Relaxed surfaces of TaHfC2 (R-3m)

Miller indices refer to the conventional cell with roughly a = 3.2 Å, c = 15.7 Å. A slab's termination, or an adsorbate's site, needn't be the most stable one. Unless it was free, the lattice is the bulk crystal's, which may come from another functional.

A (10-14) slab (14 C, 7 Hf and 7 Ta atoms), relaxed in r2SCAN:
28
Lattice="3.2086 0 0 0 6.4336 0 0 0 28.6883" pbc="T T F"
C 0 3.287 7.49
C 0 6.388 7.523
Hf 1.604 1.613 7.586
Ta 1.604 4.836 7.687
Ta 0 0.027 9.834
C 1.604 1.573 9.794
Hf 0 3.194 9.838
C 1.604 4.86 9.754
C 0 0.029 12.054
Ta 1.604 1.597 12.055
C 0 3.17 12.116
Hf 1.604 4.818 12.063
C 1.604 1.636 14.316
Ta 0 3.2 14.344
Hf 0 6.417 14.344
C 1.604 4.765 14.372
Hf 1.604 1.582 16.625
C 0 3.231 16.573
Ta 1.604 4.804 16.633
C 0 6.372 16.634
C 1.604 1.54 18.934
Hf 0 3.207 18.85
C 1.604 4.828 18.895
Ta 0 6.374 18.854
Ta 1.604 1.564 21.002
Hf 1.604 4.787 21.102
C 0 0.012 21.166
C 0 3.114 21.199
